Relaxed point defects in Rb2AlCu3S4 (Ibam)

Each is one defect in a periodic cell, named by the atoms that it adds and removes. Nearby atoms may have rearranged, and its site needn't be the most stable one. Unless it was free, the lattice is the bulk crystal's, which may come from another functional.

S in place of one Rb atom (Al6Cu18Rb11S25, charge +1), loosely relaxed in r2SCAN+rVV10:
60
Lattice="0 10.906 0 8.2281 5.453 -6.7393 -8.2281 5.453 -6.7393" pbc="T T T"
S -1.296 9.601 -11.442
S 1.242 12.199 -11.418
S -1.507 15.039 -11.446
S 1.43 17.744 -11.427
Cu -2.716 8.273 -10.202
Cu -2.755 10.955 -10.173
Cu 2.705 8.342 -10.067
Al -0.015 10.903 -10.073
Cu 2.702 10.891 -10.078
Cu -2.783 13.496 -10.14
Cu -0.021 13.755 -10.146
Al -2.779 16.331 -10.116
Cu -0.046 16.342 -10.134
Cu -0.036 18.956 -10.075
Cu 2.648 13.445 -9.966
Al 2.613 16.474 -10.041
S -4.16 9.587 -8.892
S -1.314 12.223 -8.765
S 4.215 12.224 -8.753
S -4.064 15.022 -8.8
S 1.413 15.058 -8.76
S -1.52 17.66 -8.771
S 3.997 17.672 -8.756
S 1.222 9.588 -8.71
Rb -4.274 6.663 -6.789
Rb 6.908 7.014 -6.766
Rb -1.568 9.482 -6.75
Rb 4.015 9.497 -6.754
Rb 7.08 12.138 -6.764
Rb -4.1 12.385 -6.77
Rb -6.842 14.964 -6.77
Rb 4.247 14.957 -6.751
Rb 1.232 6.841 -6.735
Rb 1.439 12.318 -6.733
Rb -1.327 14.943 -6.745
S -5.535 9.562 -6.369
S -1.535 6.763 -4.762
S 1.231 9.577 -4.784
S -1.335 12.193 -4.772
S -4.081 4.134 -4.718
S 1.445 4.119 -4.74
S 3.984 6.755 -4.745
S 4.194 12.211 -4.718
S -4.421 9.523 -4.617
Cu -0.032 2.861 -3.385
Al -2.787 5.439 -3.402
Cu -0.038 5.442 -3.395
Al 2.678 5.462 -3.415
Cu 0.001 8.013 -3.433
Cu 2.697 8.318 -3.418
Al -0.025 10.9 -3.449
Cu 2.707 10.891 -3.412
Cu -2.773 13.538 -3.409
Cu -2.709 8.253 -3.347
Cu -2.731 10.997 -3.312
Cu 2.754 13.52 -3.315
S -1.517 4.14 -2.078
S 1.452 6.769 -2.072
S -1.325 9.596 -2.096
S 1.237 12.203 -2.105

S in place of one Rb atom (Al6Cu18Rb11S25, charge -1), loosely relaxed in r2SCAN+rVV10:
60
Lattice="0 10.906 0 8.2281 5.453 -6.7393 -8.2281 5.453 -6.7393" pbc="T T T"
S -1.249 9.62 -11.526
S 1.234 12.233 -11.375
S -1.524 15.041 -11.414
S 1.456 17.663 -11.394
Cu -2.596 19.145 -10.278
Cu -2.761 10.921 -10.222
Al -0.05 10.911 -10.09
Cu -2.812 13.479 -10.128
Cu -0.04 13.788 -10.076
Al -2.804 16.362 -10.121
Cu -0.049 16.359 -10.073
Cu -0.006 18.939 -10.103
Cu 2.69 8.309 -10.041
Cu 2.689 10.909 -10.025
Cu 2.661 13.465 -9.965
Al 2.668 16.361 -9.999
S -4.313 9.482 -9.233
S -1.381 12.182 -8.761
S -4.079 15.042 -8.797
S -1.572 17.686 -8.752
S 1.179 9.594 -8.718
S 4.2 12.196 -8.669
S 1.368 15.062 -8.659
S 3.959 17.69 -8.672
S -4.676 9.605 -7.17
Rb 1.172 6.896 -6.755
Rb 1.374 12.3 -6.75
Rb 4.222 14.948 -6.754
Rb -4.362 6.665 -6.676
Rb 6.898 7.009 -6.74
Rb -1.541 9.481 -6.698
Rb 3.996 9.502 -6.741
Rb 7.098 12.136 -6.734
Rb -4.081 12.523 -6.665
Rb -6.796 14.945 -6.733
Rb -1.392 14.955 -6.741
S 1.342 4.166 -4.859
S 3.964 6.8 -4.823
S 4.198 12.196 -4.793
S -1.563 6.768 -4.704
S 1.202 9.595 -4.742
S -1.34 12.202 -4.701
S -4.077 4.139 -4.625
S -4.267 9.551 -4.442
Al 2.603 5.52 -3.555
Cu 2.533 13.41 -3.59
Cu -0.055 2.882 -3.403
Cu -0.051 5.448 -3.394
Cu -0.035 8.026 -3.363
Cu 2.698 8.315 -3.412
Al -0.041 10.904 -3.366
Cu 2.705 10.895 -3.411
Al -2.791 5.461 -3.32
Cu -2.706 8.293 -3.256
Cu -2.757 10.908 -3.271
Cu -2.793 13.469 -3.317
S 1.47 6.759 -2.076
S 1.239 12.228 -2.076
S -1.5 4.136 -2.038
S -1.24 9.592 -1.96

S in place of one Rb atom (Al6Cu18Rb11S25, charge -3), relaxed in r2SCAN+rVV10:
60
Lattice="0 10.906 0 8.2281 5.453 -6.7393 -8.2281 5.453 -6.7393" pbc="T T T"
S -1.145 9.591 -11.504
S 1.279 12.196 -11.278
S -1.529 15.033 -11.292
S 1.472 17.767 -11.269
Cu -2.649 8.304 -10.23
Cu -2.669 10.903 -10.216
Cu -2.821 13.449 -10.087
Cu 0.039 13.812 -10.063
Al 2.725 16.342 -10.074
Cu 2.746 8.376 -10.009
Al -0.003 10.881 -10.021
Cu 2.754 10.906 -10.007
Cu 2.77 13.503 -9.998
Al -2.805 16.363 -10.046
Cu -0.009 16.374 -10.04
Cu -0.051 18.968 -9.991
S -4.13 9.572 -8.949
S -1.319 12.198 -8.718
S 4.275 12.196 -8.694
S -4.112 15.061 -8.739
S 1.48 15.059 -8.669
S -1.562 17.682 -8.692
S 4.017 17.661 -8.71
S 1.234 9.598 -8.614
S -6.877 9.541 -6.805
Rb -6.753 14.98 -6.753
Rb 1.252 6.836 -6.739
Rb -4.647 7.248 -6.748
Rb 7.239 7.283 -6.75
Rb -1.593 9.498 -6.746
Rb 4.116 9.463 -6.742
Rb -4.441 11.931 -6.747
Rb 7.389 11.865 -6.75
Rb 1.464 12.349 -6.742
Rb -1.428 14.916 -6.74
Rb 4.391 14.968 -6.74
S 1.23 9.598 -4.887
S -4.121 4.156 -4.762
S 1.478 4.152 -4.807
S 4.01 6.745 -4.769
S -1.571 6.775 -4.801
S -1.322 12.198 -4.771
S 4.282 12.197 -4.797
S -4.153 9.577 -4.544
Cu -0.064 8.066 -3.51
Cu 2.75 8.382 -3.496
Al -0.007 10.877 -3.474
Cu 2.76 10.903 -3.498
Cu 2.776 13.5 -3.481
Cu 0.064 2.922 -3.386
Al 2.715 5.426 -3.387
Al -2.815 5.457 -3.448
Cu -0.015 5.476 -3.437
Cu -2.828 13.452 -3.418
Cu -2.668 8.307 -3.27
Cu -2.677 10.905 -3.284
S -1.546 4.126 -2.201
S 1.469 6.887 -2.227
S 1.283 12.176 -2.215
S -1.158 9.589 -1.995

S in place of one Rb atom (Al6Cu18Rb11S25, charge -2, atomic moments summing to 0.6 μB), relaxed in r2SCAN+rVV10:
60
Lattice="0 10.906 0 8.2281 5.453 -6.7393 -8.2281 5.453 -6.7393" pbc="T T T"
S -1.179 9.59 -11.49
S 1.273 12.203 -11.309
S -1.51 15.038 -11.319
S 1.473 17.734 -11.294
Cu -2.675 8.31 -10.196
Cu -2.693 10.908 -10.208
Cu -2.801 13.462 -10.083
Cu 0.029 13.801 -10.056
Al -2.793 16.361 -10.058
Cu 2.752 8.359 -10.028
Al -0.007 10.887 -10.04
Cu 2.754 10.906 -10.029
Cu 2.762 13.5 -10.002
Cu -0.01 16.369 -10.032
Al 2.742 16.361 -10.044
Cu -0.048 18.956 -10.009
S -4.178 9.589 -8.928
S 1.239 9.593 -8.653
S -1.316 12.196 -8.725
S 4.27 12.198 -8.711
S -4.092 15.053 -8.742
S 1.481 15.059 -8.674
S -1.557 17.682 -8.699
S 4.032 17.677 -8.7
S -6.889 9.532 -6.75
Rb 1.249 6.85 -6.746
Rb -4.551 7.152 -6.746
Rb 7.12 7.177 -6.747
Rb -1.575 9.501 -6.745
Rb 4.099 9.485 -6.747
Rb -4.34 12.032 -6.747
Rb 7.285 11.968 -6.747
Rb 1.463 12.338 -6.746
Rb -1.395 14.922 -6.745
Rb -6.755 14.969 -6.747
Rb 4.358 14.958 -6.746
S -4.093 4.147 -4.752
S 1.481 4.154 -4.817
S -1.559 6.777 -4.793
S 4.034 6.773 -4.794
S 1.239 9.592 -4.84
S -1.314 12.199 -4.765
S 4.272 12.2 -4.783
S -4.181 9.589 -4.567
Cu -0.015 5.466 -3.459
Al 2.743 5.456 -3.45
Cu -0.051 8.051 -3.48
Cu 2.755 8.361 -3.467
Al -0.008 10.886 -3.454
Cu 2.761 10.906 -3.472
Cu 2.761 13.5 -3.488
Cu 0.047 2.903 -3.415
Al -2.795 5.455 -3.436
Cu -2.804 13.463 -3.409
Cu -2.68 8.312 -3.296
Cu -2.696 10.909 -3.292
S -1.513 4.131 -2.174
S 1.474 6.829 -2.201
S 1.278 12.196 -2.183
S -1.181 9.591 -2.003

S in place of one Cu atom (Al6Cu17Rb12S25, charge +1), loosely relaxed in r2SCAN+rVV10:
60
Lattice="0 10.906 0 8.2281 5.453 -6.7393 -8.2281 5.453 -6.7393" pbc="T T T"
S -1.228 9.57 -11.499
S 1.361 12.172 -11.459
S -1.602 15.166 -11.462
S 1.478 17.65 -11.441
Cu -2.725 8.292 -10.153
Cu -2.783 10.808 -10.206
Al 0.07 10.886 -10.181
Al 2.874 16.403 -10.152
Cu 2.755 8.321 -10.068
Cu 2.79 10.89 -10.112
Cu -2.801 13.395 -10.098
Cu 2.768 13.501 -10.083
Al -2.87 16.475 -10.052
Cu 0.007 18.962 -10.115
Cu 0.12 16.366 -10.023
S -0.68 14.178 -9.745
S -4.22 9.554 -8.794
S 1.253 9.576 -8.762
S -1.377 11.984 -8.769
S -4.046 15.041 -8.784
S 1.669 15.12 -8.754
S -1.477 17.677 -8.773
S 4.086 17.708 -8.773
S 4.239 12.221 -8.749
Rb 6.813 6.844 -6.753
Rb 3.973 9.504 -6.783
Rb 1.455 12.331 -6.791
Rb 6.985 12.36 -6.791
Rb -4.207 6.839 -6.714
Rb 1.284 6.86 -6.743
Rb -1.461 9.426 -6.713
Rb -6.923 9.466 -6.716
Rb -4.021 12.307 -6.733
Rb -6.721 14.952 -6.745
Rb -1.297 14.987 -6.651
Rb 4.27 14.968 -6.75
S -4.163 9.601 -4.755
S -1.223 12.222 -4.752
S 4.185 12.254 -4.767
S -3.974 4.104 -4.69
S 1.475 4.153 -4.739
S -1.471 6.758 -4.692
S 4.005 6.761 -4.73
S 1.269 9.585 -4.749
Cu 0.017 2.872 -3.354
Cu 0.01 5.45 -3.358
Al 2.731 5.43 -3.367
Cu 0.009 8.035 -3.366
Cu -2.744 8.318 -3.372
Cu 2.689 8.314 -3.382
Cu -2.685 10.913 -3.402
Al 0.019 10.904 -3.393
Cu 2.715 10.906 -3.405
Cu -2.656 13.491 -3.383
Cu 2.699 13.493 -3.397
Al -2.728 5.44 -3.342
S -1.446 4.143 -1.985
S 1.5 6.757 -2.017
S -1.243 9.597 -2.043
S 1.28 12.212 -2.037

S in place of one Al atom (Al5Cu18Rb12S25, charge +1), loosely relaxed in r2SCAN+rVV10:
60
Lattice="0 10.906 0 8.2281 5.453 -6.7393 -8.2281 5.453 -6.7393" pbc="T T T"
S -1.457 9.382 -11.551
S 1.485 12.443 -11.572
S -1.437 14.991 -11.399
S 1.454 17.721 -11.413
S -0.018 10.87 -10.341
Cu -2.836 8.274 -10.121
Cu 0.022 8.35 -10.097
Cu -2.404 10.885 -10.059
Cu 2.393 10.893 -10.135
Cu -0.027 13.341 -10.112
Cu 2.837 13.526 -10.121
Al -2.712 16.351 -10.103
Cu 0.003 16.37 -10.119
Al 2.716 16.358 -10.103
Cu 2.831 8.295 -10.019
Cu -2.831 13.505 -10.025
S -4.172 9.628 -8.778
S 4.182 12.196 -8.772
S 1.438 15.01 -8.803
S -4.044 15.105 -8.759
S 4.041 17.616 -8.759
S -1.445 17.706 -8.793
S 1.453 9.42 -8.631
S -1.467 12.404 -8.603
Rb -4.132 6.896 -6.79
Rb -1.427 9.523 -6.756
Rb -6.952 9.583 -6.784
Rb 6.959 12.238 -6.785
Rb 1.435 12.294 -6.763
Rb 4.141 14.924 -6.788
Rb 1.288 6.789 -6.699
Rb 6.78 6.841 -6.736
Rb 4.093 9.476 -6.683
Rb -4.094 12.347 -6.678
Rb -6.775 14.977 -6.737
Rb -1.288 15.03 -6.695
S 1.489 4.133 -4.707
S -4.069 4.18 -4.686
S 4.071 6.732 -4.692
S -1.485 6.779 -4.704
S -4.206 9.626 -4.715
S 1.271 9.595 -4.725
S -1.267 12.229 -4.723
S 4.221 12.19 -4.719
Cu -0.008 2.871 -3.369
Al -2.761 5.461 -3.368
Cu 0.001 5.455 -3.376
Al 2.763 5.456 -3.375
Cu 0.011 8.044 -3.371
Cu -2.728 8.325 -3.364
Cu 2.749 8.315 -3.384
Cu -2.7 10.901 -3.371
Al 0.004 10.913 -3.373
Cu 2.709 10.917 -3.37
Cu -2.75 13.501 -3.378
Cu 2.736 13.492 -3.374
S -1.489 4.137 -2.034
S 1.492 6.775 -2.037
S -1.253 9.588 -2.015
S 1.264 12.238 -2.018

Rb in place of one S atom (Al6Cu18Rb13S23, charge +1), relaxed in r2SCAN+rVV10:
60
Lattice="0 10.906 0 8.2281 5.453 -6.7393 -8.2281 5.453 -6.7393" pbc="T T T"
S 1.479 17.676 -11.461
S -1.034 9.816 -11.404
S -1.327 14.88 -11.434
Cu -2.583 8.372 -10.162
Cu 0.044 16.294 -10.155
Cu 2.695 8.413 -10.07
Cu -2.663 10.911 -10.113
Cu -2.67 13.458 -10.068
Al -2.637 16.282 -10.145
Al 2.685 16.306 -10.115
Cu 0.069 19.018 -10.144
Al 0.13 11.036 -9.784
Cu 2.566 10.974 -9.767
Cu 0.078 13.556 -9.782
Cu 2.548 13.381 -9.661
S -1.367 17.654 -8.858
S -4.178 9.586 -8.807
S -3.954 15.036 -8.78
S 3.939 17.66 -8.816
S 4.245 12.219 -8.647
S 1.439 15.097 -8.643
S 1.233 9.463 -8.532
S -1.392 12.197 -8.535
Rb -3.805 6.868 -6.996
Rb -7.001 9.876 -6.974
Rb 6.52 6.858 -6.883
Rb -6.751 14.725 -6.889
Rb 1.267 6.823 -6.659
Rb -1.488 9.501 -6.669
Rb 4.023 9.496 -6.687
Rb -4.053 12.299 -6.684
Rb 6.931 12.351 -6.696
Rb -1.302 14.947 -6.665
Rb 4.223 14.951 -6.686
Rb 1.455 12.298 -6.605
Rb -6.728 6.969 -5.685
S 1.484 4.105 -4.691
S -4.21 4.305 -4.696
S -1.521 6.767 -4.707
S 4.052 6.763 -4.723
S -4.396 9.421 -4.704
S 1.256 9.612 -4.678
S -1.337 12.217 -4.673
S 4.313 12.199 -4.684
Cu -0.051 2.884 -3.367
Al 2.783 5.444 -3.409
Al -2.821 5.494 -3.365
Cu -0.03 5.459 -3.415
Cu -0.076 8.056 -3.399
Cu -2.827 8.335 -3.361
Cu 2.829 8.348 -3.427
Cu -2.834 10.889 -3.378
Al -0.047 10.896 -3.362
Cu 2.782 10.911 -3.362
Cu -2.861 13.544 -3.4
Cu 2.786 13.473 -3.372
S -1.544 4.153 -2.062
S 1.494 6.81 -2.144
S -1.322 9.58 -2.028
S 1.246 12.22 -2.046

Rb in place of one S atom (Al6Cu18Rb13S23, charge +3), relaxed in r2SCAN+rVV10:
60
Lattice="0 10.906 0 8.2281 5.453 -6.7393 -8.2281 5.453 -6.7393" pbc="T T T"
S -1.09 9.749 -11.677
Rb 1.334 12.3 -11.708
S 1.493 17.64 -11.618
S -1.439 14.981 -11.535
Cu -2.852 10.957 -10.271
Cu 0.034 16.386 -10.281
Cu 0.124 18.884 -10.255
Cu 2.83 19.074 -10.339
Cu -2.866 13.495 -10.172
Al 2.695 16.335 -10.202
Al -2.694 16.354 -10.167
Cu -2.496 8.464 -10.094
Cu 3.229 13.798 -9.668
Cu -0.384 14.034 -9.736
Al -0.559 10.316 -9.63
Cu 2.922 10.528 -9.596
S -4.149 9.616 -8.853
S -1.366 17.685 -8.876
S -1.297 12.209 -8.803
S 1.454 14.964 -8.831
S -3.94 15.053 -8.8
S 3.912 17.648 -8.84
S 1.217 9.466 -8.692
S 4.204 12.125 -8.679
Rb -3.959 6.899 -6.983
Rb -6.965 9.696 -6.992
Rb -6.697 14.769 -6.971
Rb 6.519 6.91 -6.947
Rb -3.977 12.312 -6.78
Rb 6.926 12.311 -6.806
Rb 1.255 6.79 -6.731
Rb 1.446 12.306 -6.708
Rb 4.211 14.954 -6.7
Rb 4.005 9.502 -6.634
Rb -1.312 14.958 -6.64
Rb -1.474 9.511 -6.525
S -4.187 4.314 -4.764
S 3.96 6.78 -4.806
S -4.3 9.49 -4.778
S 1.467 4.089 -4.732
S -1.478 6.773 -4.743
S 1.283 9.67 -4.676
S -1.296 12.242 -4.671
S 4.288 12.302 -4.659
Cu -2.557 8.4 -3.494
Cu -0.008 5.445 -3.43
Al 2.723 5.442 -3.447
Al -2.752 5.485 -3.415
Cu 0.043 8.059 -3.405
Cu 2.739 8.352 -3.407
Cu -2.794 10.921 -3.359
Cu -2.802 13.531 -3.394
Cu 0.016 2.853 -3.344
Al 0.005 10.954 -3.321
Cu 2.773 10.954 -3.332
Cu 2.701 13.49 -3.335
S -1.528 4.143 -2.09
S 1.491 6.762 -2.108
S -1.284 9.61 -2.027
S 1.273 12.234 -1.898

Rb in place of one S atom (Al6Cu18Rb13S23, charge -1), loosely relaxed in r2SCAN+rVV10:
60
Lattice="0 10.906 0 8.2281 5.453 -6.7393 -8.2281 5.453 -6.7393" pbc="T T T"
Rb 1.497 13.269 -12.148
S -1.452 14.95 -11.472
S 1.513 17.538 -11.45
S -1.317 9.52 -11.401
Cu 2.543 10.848 -10.438
Al 0.128 10.951 -10.197
Cu -2.763 8.254 -10.109
Cu 2.715 8.363 -10.146
Cu -2.698 10.825 -10.066
Al 2.818 16.231 -10.143
Al -2.724 16.284 -10.129
Cu 0.052 16.267 -10.13
Cu 0.03 18.916 -10.095
Cu -2.829 13.374 -10.002
Cu -0.335 13.747 -9.762
Cu 3.179 12.989 -9.72
S 1.572 14.775 -8.927
S -4.28 9.606 -8.767
S -3.986 15.019 -8.756
S -1.425 17.564 -8.797
S 3.968 17.603 -8.774
S 1.242 9.456 -8.727
S -1.334 12.09 -8.642
S 4.713 12.466 -8.171
Rb -7.251 9.964 -7.353
Rb -3.967 6.753 -6.876
Rb 1.259 6.787 -6.773
Rb 6.616 6.829 -6.819
Rb 4.008 9.526 -6.824
Rb 1.532 12.246 -6.805
Rb -1.418 9.463 -6.75
Rb -4.017 12.234 -6.731
Rb -6.747 14.879 -6.74
Rb -1.294 14.892 -6.644
Rb 4.201 15.019 -6.64
Rb 7.156 12.425 -6.535
S -4.039 3.953 -4.859
S 4.04 6.775 -4.759
S 1.469 4.122 -4.696
S -1.622 6.771 -4.717
S -4.071 9.552 -4.711
S 1.285 9.633 -4.737
S -1.21 12.199 -4.723
S 4.208 12.156 -4.667
Cu -0.153 5.453 -3.562
Cu -0.117 8.057 -3.507
Cu 2.811 8.405 -3.478
Cu -0.164 2.916 -3.392
Al 2.751 5.489 -3.436
Al 0.062 10.956 -3.358
Cu -2.828 13.464 -3.429
Cu 2.74 13.48 -3.358
Al -3.267 5.711 -3.348
Cu -2.695 10.932 -3.34
Cu 2.714 10.929 -3.317
Cu -2.671 8.375 -3.184
S -1.689 4.227 -2.188
S 1.491 6.925 -2.226
S -1.145 9.67 -1.99
S 1.27 12.294 -1.937

Rb in place of one S atom (Al6Cu18Rb13S23, charge -3), loosely relaxed in r2SCAN+rVV10:
60
Lattice="0 10.906 0 8.2281 5.453 -6.7393 -8.2281 5.453 -6.7393" pbc="T T T"
Rb 1.365 13.502 -11.757
S -1.561 15.088 -11.531
S 1.414 17.459 -11.479
S -1.122 9.695 -11.402
Al 0.939 10.657 -10.32
Cu 2.741 8.342 -10.25
Cu -2.636 8.479 -10.155
Cu -2.406 11.059 -10.122
Cu -2.654 13.615 -10.107
Cu -0.103 16.295 -10.075
Al 2.722 16.255 -10.053
Al -2.793 16.385 -10.148
Cu 0.011 18.878 -10.137
Cu 2.692 12.121 -9.449
Cu 0.38 12.7 -9.145
S -4.282 9.57 -8.862
S 1.34 15.038 -8.764
S -4.081 15.152 -8.779
S 4.008 17.605 -8.766
S -1.555 17.689 -8.803
S 1.323 9.145 -8.625
S -1.677 12.408 -8.457
S 4.537 12.611 -8.252
Rb -7.263 9.865 -7.359
Rb -4.094 6.907 -6.88
Rb -1.402 9.591 -6.857
Rb -4.24 11.954 -6.852
Rb -6.735 14.75 -6.903
Rb 6.63 6.863 -6.805
Rb 3.979 9.583 -6.844
Rb 1.209 6.757 -6.691
Rb -1.326 15.007 -6.741
Rb 7.027 12.454 -6.561
Rb 4.201 15.116 -6.597
Rb 1.515 12.33 -6.455
S -3.951 14.373 -5.188
S 4.057 6.81 -4.75
S -1.602 6.886 -4.756
S 1.419 4.173 -4.702
S -4.142 9.605 -4.667
S 1.295 9.64 -4.698
S -1.192 12.179 -4.687
S 4.178 12.304 -4.679
Cu -5.13 5.149 -4.482
Cu -0.211 5.507 -3.559
Al 2.783 5.496 -3.47
Cu -0.142 8.12 -3.488
Cu 2.896 8.392 -3.477
Cu -0.172 2.945 -3.4
Cu -2.799 13.516 -3.434
Al -3.196 5.82 -3.323
Al 0.048 10.947 -3.318
Cu -2.704 10.962 -3.337
Cu 2.69 10.988 -3.318
Cu 2.629 13.501 -3.337
Cu -2.761 8.421 -3.228
S 1.457 6.88 -2.274
S -1.721 4.285 -2.204
S -1.184 9.66 -1.97
S 1.197 12.334 -1.906

Rb in place of one S atom (Al6Cu18Rb13S23, charge +2, atomic moments summing to 0.6 μB), loosely relaxed in r2SCAN+rVV10:
60
Lattice="0 10.906 0 8.2281 5.453 -6.7393 -8.2281 5.453 -6.7393" pbc="T T T"
Rb 1.43 12.71 -12.104
S -1.399 14.939 -11.502
S 1.485 17.675 -11.519
S -1.102 9.712 -11.436
Al 2.694 16.343 -10.165
Cu 0.035 16.37 -10.229
Cu -2.661 8.326 -10.133
Cu 2.736 8.302 -10.116
Cu -2.704 10.884 -10.142
Cu -2.816 13.446 -10.116
Al -2.681 16.298 -10.144
Cu 0.034 18.954 -10.137
Al 0.072 10.764 -9.801
Cu 2.602 10.813 -9.732
Cu -0.337 13.931 -9.693
Cu 3.152 13.725 -9.649
S -4.176 9.606 -8.79
S -3.959 15.016 -8.784
S 1.463 14.975 -8.786
S -1.386 17.623 -8.836
S 3.931 17.628 -8.8
S -1.29 12.171 -8.678
S 4.189 12.104 -8.648
S 1.257 9.356 -8.534
Rb -7.005 9.865 -7.033
Rb 6.549 6.846 -6.868
Rb -3.941 6.854 -6.945
Rb -6.746 14.817 -6.84
Rb 1.259 6.74 -6.677
Rb -1.471 9.499 -6.676
Rb 4.008 9.461 -6.663
Rb -4.008 12.315 -6.719
Rb 1.452 12.309 -6.666
Rb 6.909 12.344 -6.724
Rb 4.233 14.931 -6.653
Rb -1.319 14.938 -6.622
S 4.029 6.741 -4.752
S 1.482 4.09 -4.68
S -4.219 4.292 -4.7
S -1.519 6.757 -4.721
S -4.303 9.494 -4.746
S 1.257 9.655 -4.685
S -1.306 12.231 -4.652
S 4.258 12.207 -4.666
Cu -2.617 8.379 -3.463
Al 2.771 5.445 -3.406
Al -2.803 5.464 -3.385
Cu -0.025 5.454 -3.421
Cu -0.012 8.066 -3.436
Cu 2.77 8.353 -3.436
Cu -2.794 10.906 -3.355
Cu -2.839 13.516 -3.371
Cu -0.003 2.855 -3.329
Al -0.012 10.929 -3.315
Cu 2.746 10.917 -3.319
Cu 2.742 13.468 -3.316
S -1.541 4.137 -2.067
S 1.492 6.829 -2.148
S -1.294 9.588 -2.009
S 1.26 12.228 -1.915

Rb in place of one S atom (Al6Cu18Rb13S23, charge -2, atomic moments summing to 0.6 μB), loosely relaxed in r2SCAN+rVV10:
60
Lattice="0 10.906 0 8.2281 5.453 -6.7393 -8.2281 5.453 -6.7393" pbc="T T T"
Rb 1.266 13.398 -11.873
S -1.558 15.084 -11.529
S 1.419 17.474 -11.493
S -0.984 9.791 -11.382
Cu 2.744 8.297 -10.211
Cu -2.547 8.499 -10.173
Al -2.778 16.395 -10.15
Al 0.882 10.693 -10.112
Cu -2.389 11.048 -10.111
Cu -2.653 13.593 -10.102
Al 2.699 16.217 -10.088
Cu -0.091 16.272 -10.105
Cu 0.057 18.861 -10.137
Cu 2.731 12.154 -9.57
Cu 0.444 12.855 -9.134
S -4.237 9.588 -8.904
S 1.324 15.027 -8.759
S -4.062 15.158 -8.781
S 3.965 17.578 -8.789
S -1.52 17.703 -8.817
S 1.342 9.131 -8.567
S -1.611 12.402 -8.47
S 4.484 12.586 -8.271
Rb -7.223 9.907 -7.37
Rb -4.076 6.918 -6.906
Rb 6.553 6.897 -6.881
Rb -4.194 11.977 -6.87
Rb -6.739 14.769 -6.916
Rb -1.419 9.586 -6.819
Rb 3.985 9.586 -6.786
Rb 1.203 6.746 -6.673
Rb -1.335 14.989 -6.746
Rb 6.995 12.466 -6.574
Rb 4.203 15.11 -6.596
Rb 1.526 12.307 -6.453
S -3.964 14.383 -5.164
S 4.068 6.816 -4.754
S 1.413 4.162 -4.686
S -1.632 6.859 -4.741
S -4.196 9.56 -4.703
S 1.283 9.641 -4.677
S -1.215 12.181 -4.675
S 4.203 12.341 -4.662
Cu -5.162 5.095 -4.445
Cu -0.196 5.507 -3.558
Al 2.785 5.506 -3.477
Cu -0.17 8.111 -3.479
Cu 2.909 8.397 -3.47
Cu -0.19 2.947 -3.397
Cu -2.746 10.941 -3.374
Cu -2.818 13.499 -3.411
Al -3.171 5.793 -3.322
Al 0.03 10.946 -3.307
Cu 2.697 10.989 -3.316
Cu 2.622 13.496 -3.316
Cu -2.803 8.418 -3.241
S 1.462 6.899 -2.283
S -1.734 4.288 -2.192
S -1.223 9.655 -1.976
S 1.188 12.329 -1.891

Cu in place of one S atom (Al6Cu19Rb12S23, charge -1), loosely relaxed in r2SCAN+rVV10:
60
Lattice="0 10.906 0 8.2281 5.453 -6.7393 -8.2281 5.453 -6.7393" pbc="T T T"
S -1.62 15.098 -11.482
S -1.374 9.574 -11.438
Cu 1.383 12.402 -11.357
S 1.475 17.662 -11.438
Cu 2.887 10.946 -10.291
Cu 3.217 13.348 -10.338
Cu -0.328 13.625 -10.316
Al -0.186 11.146 -10.205
Cu -2.8 8.293 -10.096
Cu 2.715 8.368 -10.088
Cu -0.034 16.304 -10.136
Al 2.747 16.297 -10.142
Al -2.815 16.392 -10.102
Cu -0.01 18.972 -10.114
Cu -2.806 10.869 -10.04
Cu -2.873 13.478 -10.029
S 1.445 14.857 -8.999
S 1.222 9.75 -8.934
S 3.949 17.645 -8.758
S -1.473 17.662 -8.785
S -4.294 9.571 -8.734
S -4.06 15.083 -8.726
S -1.505 12.203 -8.594
S 4.406 12.228 -8.645
Rb 1.458 12.316 -6.862
Rb 1.251 6.845 -6.818
Rb -4.095 6.86 -6.761
Rb -1.422 9.493 -6.766
Rb 3.959 9.513 -6.787
Rb -1.248 14.945 -6.767
Rb 4.179 14.946 -6.762
Rb 6.676 6.866 -6.726
Rb -6.953 9.481 -6.664
Rb -4.101 12.322 -6.679
Rb 7.016 12.333 -6.682
Rb -6.743 15.037 -6.584
S -3.883 4.037 -4.691
S 1.465 4.141 -4.74
S -1.435 6.755 -4.713
S 3.957 6.763 -4.713
S 1.271 9.598 -4.72
S -4.065 9.678 -4.721
S -1.192 12.221 -4.693
S 4.138 12.236 -4.712
Cu 0.013 5.444 -3.366
Al 2.712 5.445 -3.365
Al -2.714 5.451 -3.351
Cu 0.047 8.042 -3.361
Cu 2.721 8.326 -3.351
Cu 2.687 13.495 -3.351
Cu 0.029 2.863 -3.334
Cu -2.553 8.335 -3.301
Cu -2.676 10.933 -3.314
Al 0.041 10.922 -3.338
Cu 2.705 10.918 -3.333
Cu -2.701 13.444 -3.319
S -1.44 4.124 -1.997
S 1.472 6.763 -1.996
S -1.194 9.624 -1.961
S 1.271 12.228 -1.942
